Relaxed structures from a DFT study of Bi on Sn's site in free-standing monolayer 1T-SnS2

They can include metastable forms and reference structures, such as a clean host or a free molecule. Learned potentials proposed many of the starting structures, and made any amorphous part.

A slab (BiS72Sn35, charge -2, net moment 1 μB), relaxed in r2SCAN+rVV10:
108
Lattice="21.931 0 0 -10.9655 18.9928 0 0 0 19" pbc="T T F"
S 5.524 1.061 8.042
S 9.145 1.061 8.044
S 1.999 1.152 7.963
S 19.926 1.16 7.974
S -0.009 4.238 8.011
S 3.682 4.253 8.04
S -1.843 7.394 8.013
S 1.837 7.404 8.012
S 5.493 7.389 8.044
S 16.437 7.397 8.049
S -3.672 10.544 8.018
S 3.656 10.547 8.022
S 0.008 10.56 8.008
S -5.484 13.699 8.018
S -1.818 13.72 8.01
S 1.821 13.712 8.014
S 5.483 13.712 8.031
S 10.969 16.678 7.977
S -7.3 16.866 8.016
S -3.636 16.882 8.016
S -0.005 16.886 8.022
S 3.651 16.885 8.029
S 7.289 16.87 8.031
S 12.788 1.069 8.053
S 16.404 1.057 8.057
S 7.312 4.223 8.058
S 10.973 4.231 8.072
S 14.602 4.222 8.067
S 18.255 4.255 8.05
S 9.149 7.389 8.074
S 12.779 7.378 8.074
S 7.321 10.541 8.056
S 10.956 10.536 8.072
S 14.623 10.539 8.052
S 9.119 13.677 8.062
S 12.811 13.681 8.056
Bi 0.001 -0.001 9.493
Sn 7.323 0 9.499
Sn 10.966 0.001 9.509
Sn 14.609 0.002 9.516
Sn 18.262 0.003 9.511
Sn -1.837 3.181 9.501
Sn 1.831 3.179 9.492
Sn 5.481 3.166 9.517
Sn 9.138 3.166 9.532
Sn 12.792 3.167 9.539
Sn 16.446 3.17 9.532
Sn -3.662 6.344 9.504
Sn -0.002 6.334 9.475
Sn 3.66 6.342 9.497
Sn 7.311 6.331 9.533
Sn 10.966 6.331 9.548
Sn 14.619 6.333 9.539
Sn -5.483 9.497 9.51
Sn -1.828 9.498 9.477
Sn 1.828 9.498 9.478
Sn 5.483 9.496 9.511
Sn 9.139 9.495 9.543
Sn 12.794 9.495 9.542
Sn -7.303 12.648 9.51
Sn -3.654 12.66 9.48
Sn 0 12.662 9.474
Sn 3.655 12.662 9.488
Sn 7.305 12.651 9.52
Sn 10.967 12.658 9.538
Sn -9.127 15.81 9.505
Sn -5.48 15.824 9.48
Sn -1.826 15.827 9.48
Sn 1.828 15.827 9.487
Sn 5.483 15.828 9.496
Sn 9.132 15.814 9.514
Sn -7.295 18.99 9.495
S 1.847 5.313 10.95
S 0.009 8.455 10.946
S -1.814 11.615 10.947
S 1.817 11.604 10.947
S -3.637 14.772 10.949
S -0.007 14.764 10.948
S 3.674 2.122 10.975
S 7.312 2.108 10.986
S 10.971 2.108 10.997
S 14.604 2.111 10.999
S 18.268 2.125 10.991
S -0.002 2.313 11.024
S -1.845 5.31 10.955
S 5.481 5.28 10.985
S 9.144 5.28 11.007
S 12.785 5.273 11.01
S 16.451 5.292 10.998
S 7.311 8.446 10.999
S 10.958 8.434 11.013
S 14.637 8.449 11.002
S -3.658 8.453 10.966
S 3.645 8.451 10.963
S -5.473 11.597 10.969
S 5.475 11.605 10.976
S 9.13 11.592 11.004
S 12.808 11.601 11.003
S -7.29 14.74 10.961
S 7.286 14.743 10.972
S 3.655 14.772 10.959
S 10.975 14.758 10.995
S -8.967 17.837 11.026
S 8.972 17.843 11.037
S -5.441 17.937 10.954
S -1.823 17.925 10.964
S 1.822 17.934 10.974
S 5.445 17.933 10.969

A slab (BiS72Sn35, charge +2, net moment 1 μB), relaxed in HSE06:
108
Lattice="21.9573 0 0 -10.9787 19.0156 0 0 0 19" pbc="T T F"
S 1.857 1.073 8.022
S 5.497 1.071 8.046
S 20.099 1.073 8.024
S -0.001 4.209 8.047
S 3.676 4.224 8.046
S -1.843 7.379 8.024
S 1.841 7.38 8.021
S -3.68 10.55 8.009
S -0.001 10.555 7.987
S 3.68 10.552 8.007
S -5.507 13.73 8.019
S -1.836 13.737 7.984
S 1.836 13.739 7.986
S 5.508 13.732 8.02
S 9.159 13.72 8.044
S 12.8 13.72 8.044
S -7.334 16.912 8.044
S -3.666 16.92 8.02
S 0.002 16.928 8.009
S 3.666 16.922 8.023
S 7.333 16.913 8.046
S 10.979 16.871 8.021
S 9.152 1.08 8.061
S 12.808 1.082 8.063
S 16.46 1.073 8.05
S 7.329 4.23 8.085
S 10.98 4.235 8.108
S 14.63 4.231 8.089
S 18.279 4.225 8.051
S 5.512 7.384 8.059
S 9.158 7.389 8.104
S 12.801 7.389 8.107
S 16.446 7.383 8.063
S 7.339 10.55 8.058
S 14.62 10.549 8.06
S 10.98 10.553 8.083
Sn -1.828 9.517 9.448
Sn 1.83 9.517 9.444
Sn -3.65 12.672 9.441
Sn 0.001 12.676 9.429
Sn 3.651 12.672 9.443
Sn -1.82 15.84 9.442
Sn 1.822 15.84 9.447
Bi 0 0 9.504
Sn 3.709 0 9.495
Sn 7.338 0 9.496
Sn 10.979 0 9.501
Sn 14.619 0 9.503
Sn 18.248 0 9.498
Sn -1.854 3.212 9.499
Sn 1.854 3.213 9.496
Sn 5.504 3.178 9.527
Sn 16.452 3.179 9.534
Sn -3.669 6.356 9.504
Sn 0 6.357 9.469
Sn 3.669 6.355 9.496
Sn -5.489 9.507 9.501
Sn 5.489 9.508 9.497
Sn -7.31 12.661 9.495
Sn 7.309 12.661 9.494
Sn 10.978 12.66 9.524
Sn -9.124 15.804 9.495
Sn -5.474 15.837 9.465
Sn 5.474 15.837 9.467
Sn 9.124 15.803 9.494
Sn 9.157 3.175 9.554
Sn 12.799 3.175 9.558
Sn 7.327 6.344 9.553
Sn 10.978 6.339 9.571
Sn 14.628 6.344 9.558
Sn 9.149 9.498 9.552
Sn 12.807 9.498 9.553
S 3.644 2.103 10.947
S 1.821 5.296 10.948
S -3.64 8.466 10.939
S 0.001 8.462 10.913
S 3.64 8.465 10.935
S -5.468 11.634 10.936
S -1.823 11.627 10.893
S 1.823 11.625 10.892
S 5.469 11.632 10.934
S -7.302 14.791 10.946
S -3.651 14.785 10.911
S -0.002 14.781 10.893
S 3.651 14.784 10.912
S 7.303 14.791 10.947
S 10.979 14.808 10.945
S -5.482 17.943 10.947
S -1.83 17.934 10.937
S 1.827 17.935 10.939
S 0.001 2.15 10.976
S 7.31 2.094 10.974
S 10.977 2.088 10.992
S 14.645 2.095 10.979
S 18.314 2.103 10.951
S -1.82 5.296 10.951
S 5.469 5.284 10.974
S 9.141 5.278 11.012
S 12.814 5.279 11.016
S 16.487 5.285 10.98
S 7.298 8.464 10.987
S 10.978 8.461 11.012
S 14.658 8.466 10.991
S 9.137 11.637 10.972
S 12.82 11.638 10.973
S -9.116 17.94 10.975
S 5.483 17.943 10.95
S 9.117 17.94 10.976

A slab (BiS72Sn35, charge +1), relaxed in HSE06:
108
Lattice="21.9573 0 0 -10.9787 19.0156 0 0 0 19" pbc="T T F"
S 1.863 1.075 8.028
S 5.496 1.058 8.047
S 9.15 1.054 8.05
S 12.805 1.054 8.046
S 16.461 1.058 8.039
S 20.097 1.075 8.023
S 3.666 4.23 8.046
S 7.32 4.226 8.041
S 10.978 4.225 8.036
S 14.636 4.227 8.036
S 18.293 4.231 8.04
S 9.148 7.396 8.038
S 12.809 7.396 8.037
S 16.469 7.399 8.047
S 7.316 10.563 8.05
S 10.979 10.563 8.041
S 9.148 13.726 8.045
S 12.81 13.727 8.046
S 10.98 16.865 8.027
S 0.001 4.22 8.064
S -1.828 7.395 8.064
S 1.829 7.395 8.066
S 5.488 7.398 8.05
S -3.657 10.567 8.067
S 0 10.565 8.074
S 3.657 10.565 8.067
S 14.641 10.564 8.05
S -5.489 13.735 8.068
S -1.829 13.733 8.075
S 1.829 13.732 8.074
S 5.489 13.733 8.065
S -7.324 16.906 8.069
S -3.661 16.902 8.068
S -0.001 16.899 8.066
S 3.66 16.901 8.063
S 7.326 16.904 8.063
Bi 0.001 -0.001 9.496
Sn 3.715 0 9.507
Sn 7.339 0 9.508
Sn 10.979 0 9.506
Sn 14.618 0 9.502
Sn 18.243 0 9.499
Sn -1.856 3.216 9.5
Sn 1.857 3.218 9.503
Sn 5.506 3.179 9.497
Sn 9.155 3.173 9.493
Sn 12.803 3.173 9.49
Sn 16.451 3.179 9.489
Sn 7.325 6.342 9.494
Sn 10.979 6.338 9.486
Sn 14.633 6.342 9.491
Sn -3.669 6.355 9.503
Sn 0 6.358 9.516
Sn 3.67 6.356 9.507
Sn -5.489 9.507 9.507
Sn -1.83 9.514 9.521
Sn 1.83 9.514 9.522
Sn 5.489 9.508 9.508
Sn 9.149 9.501 9.493
Sn 12.809 9.501 9.493
Sn -7.309 12.66 9.508
Sn -3.654 12.674 9.523
Sn 0 12.677 9.528
Sn 3.654 12.673 9.521
Sn 7.309 12.659 9.505
Sn 10.979 12.657 9.496
Sn -9.121 15.798 9.506
Sn -5.472 15.837 9.519
Sn -1.824 15.843 9.523
Sn 1.824 15.843 9.52
Sn 5.472 15.836 9.513
Sn 9.12 15.798 9.503
S 3.652 2.11 10.943
S 7.318 2.114 10.948
S 10.98 2.116 10.946
S 14.641 2.113 10.942
S 18.304 2.109 10.936
S 5.489 5.281 10.948
S 9.15 5.282 10.941
S 12.809 5.282 10.938
S 16.469 5.279 10.943
S 7.322 8.45 10.949
S 14.636 8.449 10.947
S 10.979 8.45 10.941
S 9.15 11.622 10.947
S 12.807 11.622 10.948
S 10.977 14.798 10.942
S 0 2.148 10.974
S -1.831 5.287 10.962
S 1.83 5.288 10.966
S -3.663 8.45 10.963
S 0 8.452 10.973
S 3.663 8.451 10.965
S -5.491 11.617 10.966
S -1.831 11.619 10.977
S 1.831 11.62 10.977
S 5.491 11.618 10.965
S -7.314 14.786 10.968
S -3.659 14.789 10.975
S 0.001 14.791 10.977
S 3.659 14.79 10.971
S 7.314 14.786 10.964
S -9.12 17.943 10.977
S 9.119 17.942 10.972
S -5.483 17.957 10.968
S -1.827 17.962 10.965
S 1.829 17.962 10.962
S 5.484 17.957 10.961

A slab (BiS72Sn35, charge +1), relaxed in HSE06:
108
Lattice="21.9573 0 0 -10.9787 19.0156 0 0 0 19" pbc="T T F"
S 19.926 1.148 7.691
S 10.957 16.683 7.691
S 18.145 4.354 7.812
S 12.843 13.536 7.81
S 7.236 16.855 7.811
S 16.39 1.067 7.897
S 9.119 13.661 7.895
S 12.777 1.056 8.002
S 2.199 1.269 7.979
S 10.988 4.232 8.026
S 14.595 4.242 7.969
S 7.385 4.263 8.043
S 9.159 7.399 8.025
S 12.808 7.394 8.005
S 16.457 7.426 8.015
S 7.303 10.537 8
S 10.972 10.518 7.967
S 14.661 10.538 8.014
S 1.781 13.705 8.038
S 5.432 13.687 7.952
S 3.59 16.876 7.953
S 5.588 1.071 8.112
S 9.17 1.055 8.068
S 3.721 4.303 8.112
S -1.806 7.375 8.065
S 1.821 7.354 8.115
S 5.498 7.413 8.067
S -0.014 10.543 8.086
S 3.625 10.527 8.054
S -3.659 10.564 8.076
S -1.854 13.732 8.086
S -5.494 13.763 8.064
S -3.699 16.915 8.115
S -0.049 16.891 8.055
S 0.081 4.085 8.16
S -7.399 17.043 8.159
Sn 19.896 3.253 9.075
Sn 12.766 15.603 9.073
Bi 10.955 19.002 9.096
Sn 9.084 15.816 9.249
Sn 7.261 18.974 9.25
Sn 16.408 3.161 9.368
Sn 10.942 12.628 9.366
Sn 7.285 12.657 9.397
Sn 5.448 15.822 9.353
Sn 3.626 18.995 9.399
Sn 5.628 3.249 9.511
Sn 9.207 3.18 9.512
Sn 12.812 3.167 9.464
Sn 10.993 6.346 9.481
Sn 14.63 6.343 9.454
Sn 7.358 6.383 9.511
Sn 18.27 6.376 9.454
Sn -1.83 9.5 9.53
Sn 1.816 9.491 9.54
Sn 5.488 9.513 9.495
Sn 9.149 9.511 9.462
Sn 12.808 9.498 9.453
Sn 16.464 9.505 9.502
Sn 14.658 12.634 9.453
Sn -3.666 12.68 9.53
Sn -0.017 12.667 9.53
Sn 3.632 12.66 9.466
Sn -1.851 15.842 9.54
Sn 1.802 15.83 9.467
Sn 0.004 19.012 9.497
Sn 7.363 0.027 9.567
Sn 3.749 0.186 9.631
Sn 2.036 3.153 9.631
Sn 0.004 6.304 9.559
Sn 3.705 6.363 9.566
Sn -5.517 15.866 9.559
S 18.38 2.106 10.706
S 11.015 14.863 10.704
S 9.026 17.887 10.695
S -1.879 5.146 10.83
S -7.461 14.815 10.829
S 7.319 14.789 10.782
S 5.49 17.959 10.783
S 14.676 2.099 10.873
S 16.475 5.242 10.863
S 9.195 5.309 10.95
S 12.834 5.283 10.917
S 14.63 8.446 10.926
S 7.351 8.5 10.949
S 10.992 8.473 10.916
S 5.49 11.634 10.909
S 12.778 11.646 10.861
S 9.156 11.66 10.871
S 3.667 14.794 10.882
S 1.842 17.952 10.911
S 11.037 2.115 10.951
S 7.426 2.157 10.992
S 1.831 5.251 11.026
S 5.581 5.352 10.991
S -3.671 8.428 10.958
S -0.019 8.42 10.996
S 3.665 8.462 10.99
S -5.516 11.622 10.958
S -1.846 11.611 10.985
S 1.826 11.617 10.966
S -3.696 14.788 10.996
S -0.005 14.788 10.966
S -5.515 17.975 11.026
S -1.817 17.958 10.991
S 3.956 2.283 11.071
S 0.702 1.602 11.309
S -9.241 18.822 11.308

A slab (BiS72Sn35, net moment 1 μB), relaxed in HSE06:
108
Lattice="21.9573 0 0 -10.9787 19.0156 0 0 0 19" pbc="T T F"
S 1.941 1.121 8.008
S 20.017 1.12 8.005
S 0 4.234 8.047
S -1.833 7.4 8.049
S 0 10.565 8.048
S -1.83 13.734 8.049
S 1.829 13.733 8.048
S 5.487 13.727 8.049
S 10.979 16.775 8.006
S 3.653 16.903 8.049
S 7.312 16.898 8.047
S 5.514 1.062 8.061
S 9.155 1.061 8.064
S 12.8 1.061 8.06
S 16.446 1.061 8.056
S 3.677 4.244 8.059
S 7.324 4.228 8.07
S 10.977 4.228 8.071
S 14.632 4.229 8.066
S 18.283 4.242 8.055
S 1.834 7.4 8.05
S 5.497 7.399 8.062
S 9.15 7.393 8.071
S 12.805 7.394 8.07
S 16.46 7.399 8.059
S -3.662 10.564 8.052
S 3.662 10.563 8.052
S 7.319 10.555 8.06
S 10.978 10.558 8.068
S 14.638 10.557 8.061
S -5.487 13.729 8.053
S 9.142 13.71 8.057
S 12.816 13.711 8.059
S -7.31 16.899 8.052
S -3.653 16.904 8.054
S -0.001 16.905 8.053
Bi 0.001 -0.001 9.493
Sn 3.694 0.001 9.504
Sn 7.333 0 9.512
Sn 10.979 0 9.511
Sn 14.624 0 9.506
Sn 18.264 0 9.503
Sn -1.846 3.198 9.501
Sn 1.848 3.199 9.5
Sn 5.496 3.174 9.52
Sn 9.151 3.171 9.522
Sn 12.806 3.171 9.519
Sn 16.461 3.173 9.514
Sn 0.001 6.346 9.495
Sn 7.321 6.34 9.522
Sn 10.978 6.339 9.525
Sn 14.636 6.34 9.518
Sn -3.666 6.351 9.505
Sn 3.667 6.352 9.509
Sn -5.489 9.508 9.509
Sn -1.83 9.51 9.498
Sn 1.83 9.511 9.499
Sn 5.489 9.508 9.51
Sn 9.148 9.505 9.52
Sn 12.808 9.505 9.52
Sn -7.312 12.665 9.51
Sn -3.657 12.676 9.5
Sn 0 12.677 9.496
Sn 3.657 12.676 9.498
Sn 7.312 12.664 9.507
Sn 10.978 12.669 9.518
Sn -9.133 15.816 9.504
Sn -5.483 15.844 9.498
Sn -1.827 15.845 9.502
Sn 1.827 15.845 9.499
Sn 5.482 15.842 9.494
Sn 9.131 15.816 9.502
S 0 8.454 10.949
S 1.828 11.622 10.949
S 3.658 14.789 10.949
S 3.664 2.117 10.961
S 7.324 2.112 10.969
S 10.98 2.11 10.969
S 14.635 2.112 10.964
S 18.292 2.116 10.956
S 0.001 2.236 10.991
S -1.836 5.301 10.952
S 1.835 5.3 10.953
S 5.49 5.288 10.968
S 9.149 5.283 10.973
S 12.809 5.282 10.971
S 16.467 5.286 10.963
S -3.658 8.457 10.957
S 3.658 8.459 10.958
S 7.316 8.453 10.968
S 10.979 8.451 10.972
S 14.641 8.452 10.967
S -5.482 11.617 10.959
S -1.827 11.621 10.95
S 5.482 11.618 10.957
S 9.145 11.617 10.966
S 12.811 11.617 10.966
S -7.307 14.776 10.956
S -3.657 14.788 10.952
S 0.001 14.788 10.951
S 7.304 14.775 10.952
S 10.977 14.783 10.959
S -9.043 17.899 10.995
S 9.043 17.898 10.991
S -5.47 17.955 10.957
S -1.823 17.955 10.961
S 1.825 17.955 10.958
S 5.47 17.955 10.952

A slab (BiS72Sn35, charge +2, net moment 1 μB), relaxed in rev-vdW-DF2:
108
Lattice="22.0974 0 0 -11.0487 19.1369 0 0 0 19" pbc="T T F"
S 20.094 1.163 7.658
S 11.055 16.821 7.657
S 18.285 4.378 7.821
S 12.935 13.646 7.82
S 7.294 16.97 7.778
S 16.49 1.088 7.862
S 9.187 13.737 7.861
S 5.477 13.774 7.947
S 3.618 16.994 7.948
S 12.845 1.063 7.996
S 2.177 1.256 8.036
S 11.044 4.255 8.02
S 14.685 4.274 7.959
S 9.207 7.437 8.02
S 12.887 7.44 8.003
S 16.565 7.475 8.024
S 7.343 10.592 7.995
S 11.044 10.58 7.959
S 14.756 10.609 8.024
S 1.799 13.797 8.048
S 9.192 1.053 8.082
S 7.399 4.271 8.056
S -1.81 7.42 8.091
S 1.832 7.387 8.148
S 5.509 7.434 8.081
S -3.681 10.633 8.097
S -0.011 10.609 8.106
S 3.648 10.59 8.066
S -1.866 13.823 8.107
S -5.528 13.86 8.092
S -3.735 17.03 8.15
S -0.054 17.002 8.068
S 5.551 1.067 8.16
S 0.108 4.111 8.193
S 3.701 4.275 8.158
S -7.434 17.176 8.195
Bi 11.011 19.115 9.045
Sn 20.043 3.29 9.14
Sn 12.871 15.712 9.138
Sn 9.146 15.898 9.225
Sn 7.292 19.109 9.227
Sn 16.512 3.193 9.383
Sn 7.335 12.734 9.421
Sn 11.021 12.704 9.382
Sn 5.483 15.924 9.373
Sn 3.647 19.122 9.422
Sn 9.255 3.199 9.545
Sn 12.887 3.189 9.488
Sn 7.398 6.416 9.544
Sn 11.056 6.383 9.509
Sn 14.717 6.384 9.488
Sn 18.382 6.423 9.504
Sn 5.521 9.572 9.538
Sn 9.205 9.566 9.487
Sn 12.888 9.554 9.488
Sn 3.659 12.743 9.51
Sn 14.754 12.708 9.504
Sn 1.817 15.934 9.51
Sn 0.001 19.133 9.539
Sn 7.405 0.016 9.638
Sn 5.644 3.259 9.584
Sn -0.003 6.363 9.638
Sn 3.717 6.406 9.637
Sn -1.843 9.567 9.59
Sn 1.829 9.56 9.599
Sn 16.568 9.565 9.553
Sn -3.685 12.757 9.591
Sn -0.012 12.751 9.583
Sn -1.855 15.941 9.601
Sn -5.54 15.953 9.639
Sn 3.773 0.147 9.764
Sn 2.014 3.196 9.759
S 9.153 18.042 10.688
S 18.513 2.09 10.753
S 7.389 14.917 10.83
S 11.067 14.988 10.751
S 5.564 18.077 10.831
S 14.782 2.107 10.925
S -1.892 5.172 10.93
S 16.579 5.264 10.933
S 9.216 11.749 10.924
S 12.848 11.725 10.933
S -7.516 14.913 10.93
S 11.101 2.129 11.017
S 9.238 5.334 11.019
S 12.908 5.31 10.982
S -3.697 8.479 11.048
S 7.394 8.549 11.016
S 11.053 8.524 10.981
S 14.715 8.496 11.002
S -5.555 11.696 11.049
S 5.537 11.721 10.981
S 3.709 14.899 10.952
S 1.871 18.072 10.982
S 7.454 2.163 11.08
S 5.6 5.375 11.079
S -0.019 8.487 11.098
S 3.692 8.526 11.084
S -1.852 11.688 11.078
S 1.847 11.701 11.053
S -3.708 14.877 11.099
S 0.008 14.886 11.054
S -1.82 18.072 11.085
S 3.942 2.278 11.201
S 1.834 5.307 11.162
S -5.535 18.071 11.164
S 0.608 1.562 11.343
S -9.397 18.872 11.343

A slab (BiS128Sn63, charge +2, net moment 1 μB), relaxed in r2SCAN+rVV10:
192
Lattice="29.2413 0 0 -14.6207 25.3237 0 0 0 19" pbc="T T F"
S 27.253 1.168 7.695
S 14.637 23.018 7.694
S 10.913 23.183 7.802
S 23.68 1.092 7.888
S 25.451 4.355 7.864
S 16.497 19.864 7.862
S 9.107 20.008 7.946
S 12.786 19.961 7.887
S 7.26 23.206 7.947
S 20.055 1.07 8.012
S 2.145 1.239 8.04
S 21.872 4.259 8.008
S 10.954 16.834 8.011
S 14.624 16.812 8.007
S 7.287 16.852 8.048
S 5.448 20.028 8.03
S 3.617 23.208 8.049
S 12.789 1.055 8.13
S 16.424 1.059 8.086
S 10.991 4.23 8.13
S 14.62 4.228 8.113
S 18.251 4.237 8.077
S 7.369 4.254 8.129
S -1.797 7.366 8.143
S 9.159 7.403 8.129
S 12.803 7.392 8.124
S 16.446 7.395 8.116
S 20.087 7.41 8.1
S 23.738 7.436 8.091
S 7.308 10.548 8.129
S 10.972 10.547 8.113
S 14.627 10.545 8.115
S 18.279 10.553 8.131
S 21.928 10.565 8.147
S 5.463 13.693 8.117
S 9.129 13.694 8.085
S 12.795 13.687 8.076
S 16.461 13.691 8.099
S 20.114 13.708 8.147
S 18.309 16.84 8.09
S -0.022 16.87 8.148
S 3.627 16.861 8.101
S 1.795 20.035 8.101
S -9.14 20.085 8.142
S -0.031 23.209 8.117
S 5.536 1.071 8.19
S 9.152 1.055 8.159
S 0.096 4.084 8.224
S 3.695 4.258 8.19
S 1.827 7.341 8.202
S 5.49 7.399 8.159
S -3.649 10.546 8.165
S 0.001 10.529 8.177
S 3.64 10.527 8.165
S -5.484 13.716 8.173
S -1.834 13.706 8.173
S 1.81 13.696 8.153
S -7.312 16.89 8.165
S -3.668 16.882 8.173
S -1.854 20.043 8.153
S -5.502 20.06 8.177
S -7.349 23.236 8.201
S -3.684 23.213 8.165
S -11.036 23.365 8.223
Bi 14.579 25.299 9.044
Sn 27.194 3.279 9.169
Sn 16.436 21.911 9.168
Sn 12.733 22.101 9.24
Sn 10.886 25.3 9.241
Sn 23.682 3.176 9.399
Sn 14.592 18.921 9.398
Sn 10.93 18.957 9.413
Sn 9.096 22.134 9.36
Sn 7.262 25.311 9.413
Sn 20.073 3.168 9.505
Sn 21.903 6.347 9.536
Sn 25.546 6.388 9.535
Sn 9.121 15.813 9.517
Sn 12.78 15.8 9.504
Sn 16.448 15.795 9.535
Sn 18.305 18.929 9.534
Sn 3.637 18.982 9.545
Sn 7.283 18.975 9.476
Sn 5.454 22.144 9.477
Sn 3.634 25.316 9.518
Sn 10.99 0.003 9.619
Sn 5.616 3.242 9.613
Sn 9.205 3.183 9.61
Sn 12.82 3.17 9.596
Sn 16.446 3.166 9.563
Sn 10.993 6.347 9.601
Sn 14.629 6.336 9.59
Sn 18.266 6.335 9.57
Sn 7.359 6.38 9.61
Sn -1.828 9.501 9.634
Sn 5.498 9.516 9.618
Sn 9.156 9.518 9.596
Sn 12.802 9.502 9.59
Sn 16.448 9.497 9.594
Sn 20.095 9.501 9.601
Sn 23.742 9.515 9.611
Sn -3.657 12.664 9.641
Sn -0.004 12.662 9.639
Sn 3.649 12.66 9.613
Sn 7.308 12.665 9.58
Sn 10.965 12.66 9.563
Sn 14.62 12.652 9.569
Sn 18.276 12.652 9.601
Sn 21.928 12.66 9.63
Sn -5.482 15.825 9.64
Sn -1.832 15.825 9.636
Sn 1.818 15.822 9.604
Sn 5.468 15.819 9.555
Sn 20.112 15.804 9.611
Sn -7.306 18.99 9.633
Sn -3.657 18.989 9.639
Sn -0.009 18.987 9.604
Sn 1.813 22.15 9.556
Sn -1.832 22.154 9.613
Sn 0.002 25.32 9.58
Sn 7.365 0.022 9.664
Sn 3.755 0.148 9.74
Sn 2.005 3.178 9.741
Sn 0 6.322 9.661
Sn 3.701 6.367 9.664
Sn 1.825 9.497 9.651
Sn -9.146 22.163 9.66
Sn -5.484 22.156 9.651
S 25.677 2.072 10.749
S 14.633 21.201 10.748
S 12.752 24.245 10.674
S 10.984 21.132 10.805
S 9.172 24.27 10.806
S 21.969 2.081 10.911
S -1.874 5.133 10.936
S 23.766 5.217 10.942
S 9.144 17.964 10.937
S 12.787 17.985 10.91
S 16.401 17.974 10.941
S -11.113 21.134 10.935
S 7.336 21.118 10.903
S 5.508 24.261 10.938
S 18.302 2.095 10.998
S 16.464 5.267 11.044
S 20.118 5.251 11.004
S 9.147 11.633 11.05
S 12.793 11.625 11.043
S 7.314 14.791 11.02
S 10.965 14.803 10.998
S 14.606 14.798 11.003
S 5.494 17.951 10.993
S 3.672 21.106 10.994
S 1.846 24.262 11.021
S 7.389 2.143 11.099
S 11.006 2.116 11.08
S 14.648 2.105 11.05
S 5.551 5.328 11.099
S 9.169 5.294 11.072
S 12.813 5.28 11.064
S -3.662 8.407 11.07
S -0.016 8.41 11.116
S 3.661 8.448 11.116
S 14.627 8.445 11.06
S 18.279 8.431 11.057
S 21.931 8.414 11.054
S 7.335 8.473 11.08
S 10.979 8.457 11.064
S -5.486 11.597 11.1
S -1.83 11.593 11.107
S 1.826 11.602 11.103
S 5.489 11.619 11.074
S 16.441 11.615 11.057
S 20.096 11.602 11.083
S -7.321 14.774 11.1
S -3.658 14.771 11.108
S 0.003 14.773 11.095
S 3.661 14.779 11.059
S 18.252 14.786 11.053
S -9.172 17.949 11.069
S -5.496 17.943 11.107
S -1.826 17.94 11.095
S 1.837 17.943 11.053
S -7.346 21.104 11.115
S -3.66 21.105 11.103
S 0.009 21.104 11.06
S -5.475 24.27 11.116
S -1.814 24.268 11.075
S 3.898 2.25 11.173
S 1.819 5.251 11.151
S -9.164 24.274 11.15
S 0.603 1.556 11.306
S -12.972 25.069 11.306

A slab (BiS72Sn35, charge +1), relaxed in rev-vdW-DF2:
108
Lattice="22.0974 0 0 -11.0487 19.1369 0 0 0 19" pbc="T T F"
S 1.884 1.092 7.984
S 5.534 1.069 8.005
S 9.214 1.064 8.016
S 12.889 1.063 8.023
S 16.564 1.069 8.019
S 20.209 1.092 7.991
S -0.002 4.249 8.034
S 3.689 4.26 8.012
S 7.371 4.256 8.011
S 11.051 4.253 8.014
S 14.729 4.254 8.019
S 18.406 4.258 8.02
S -1.842 7.44 8.037
S 1.84 7.442 8.037
S 5.525 7.446 8.021
S 9.209 7.44 8.011
S 12.892 7.439 8.013
S 16.573 7.443 8.023
S -3.679 10.63 8.031
S 0 10.631 8.04
S 3.68 10.633 8.036
S 7.362 10.628 8.018
S 11.049 10.625 8.007
S 14.736 10.626 8.013
S -5.523 13.819 8.02
S -1.838 13.82 8.033
S 1.841 13.821 8.039
S 5.523 13.822 8.032
S 9.204 13.812 8.005
S 12.891 13.81 7.999
S -7.37 17.014 8.016
S -3.68 17.012 8.022
S 0.003 17.009 8.031
S 3.683 17.013 8.035
S 7.368 17.016 8.029
S 11.047 16.962 7.979
Bi 0 0 9.499
Sn 3.736 0 9.493
Sn 7.386 0 9.501
Sn 11.049 0 9.511
Sn 14.712 0 9.515
Sn 18.362 0 9.508
Sn -1.868 3.236 9.512
Sn 1.868 3.235 9.504
Sn 5.541 3.199 9.495
Sn 9.213 3.193 9.499
Sn 12.885 3.193 9.506
Sn 16.557 3.199 9.508
Sn -3.693 6.396 9.516
Sn 0 6.398 9.524
Sn 3.693 6.396 9.512
Sn 7.372 6.382 9.5
Sn 11.049 6.379 9.499
Sn 14.726 6.382 9.505
Sn -5.524 9.568 9.51
Sn -1.842 9.575 9.526
Sn 1.842 9.575 9.528
Sn 5.525 9.568 9.513
Sn 9.207 9.562 9.497
Sn 12.891 9.562 9.496
Sn -7.356 12.741 9.496
Sn 7.356 12.741 9.506
Sn 11.049 12.739 9.488
Sn -3.677 12.755 9.515
Sn 0 12.758 9.528
Sn 3.677 12.755 9.525
Sn -9.18 15.901 9.489
Sn -5.508 15.938 9.503
Sn -1.835 15.944 9.516
Sn 1.836 15.944 9.524
Sn 5.508 15.938 9.519
Sn 9.181 15.902 9.496
S 3.678 2.119 10.977
S 7.363 2.123 10.983
S 11.047 2.128 10.992
S 14.733 2.125 10.994
S 18.422 2.121 10.988
S 0.002 2.174 11.021
S -1.841 5.322 11.009
S 1.843 5.32 11.005
S 5.523 5.312 10.987
S 9.207 5.315 10.986
S 12.889 5.317 10.99
S 16.574 5.316 10.995
S -3.687 8.509 11.005
S -0.001 8.508 11.013
S 3.687 8.506 11.005
S 7.37 8.504 10.989
S 11.05 8.507 10.983
S 14.728 8.507 10.99
S -5.527 11.695 10.995
S -1.844 11.697 11.01
S 1.841 11.696 11.014
S 5.527 11.693 11.002
S 9.211 11.699 10.982
S 12.891 11.7 10.978
S -7.36 14.881 10.988
S -3.684 14.885 10.998
S -0.003 14.886 11.01
S 3.681 14.884 11.01
S 7.364 14.881 10.999
S 11.052 14.893 10.97
S -9.161 18.046 11.009
S 9.167 18.046 11.017
S -5.519 18.069 10.991
S -1.842 18.075 10.997
S 1.838 18.075 11.004
S 5.519 18.07 11.006
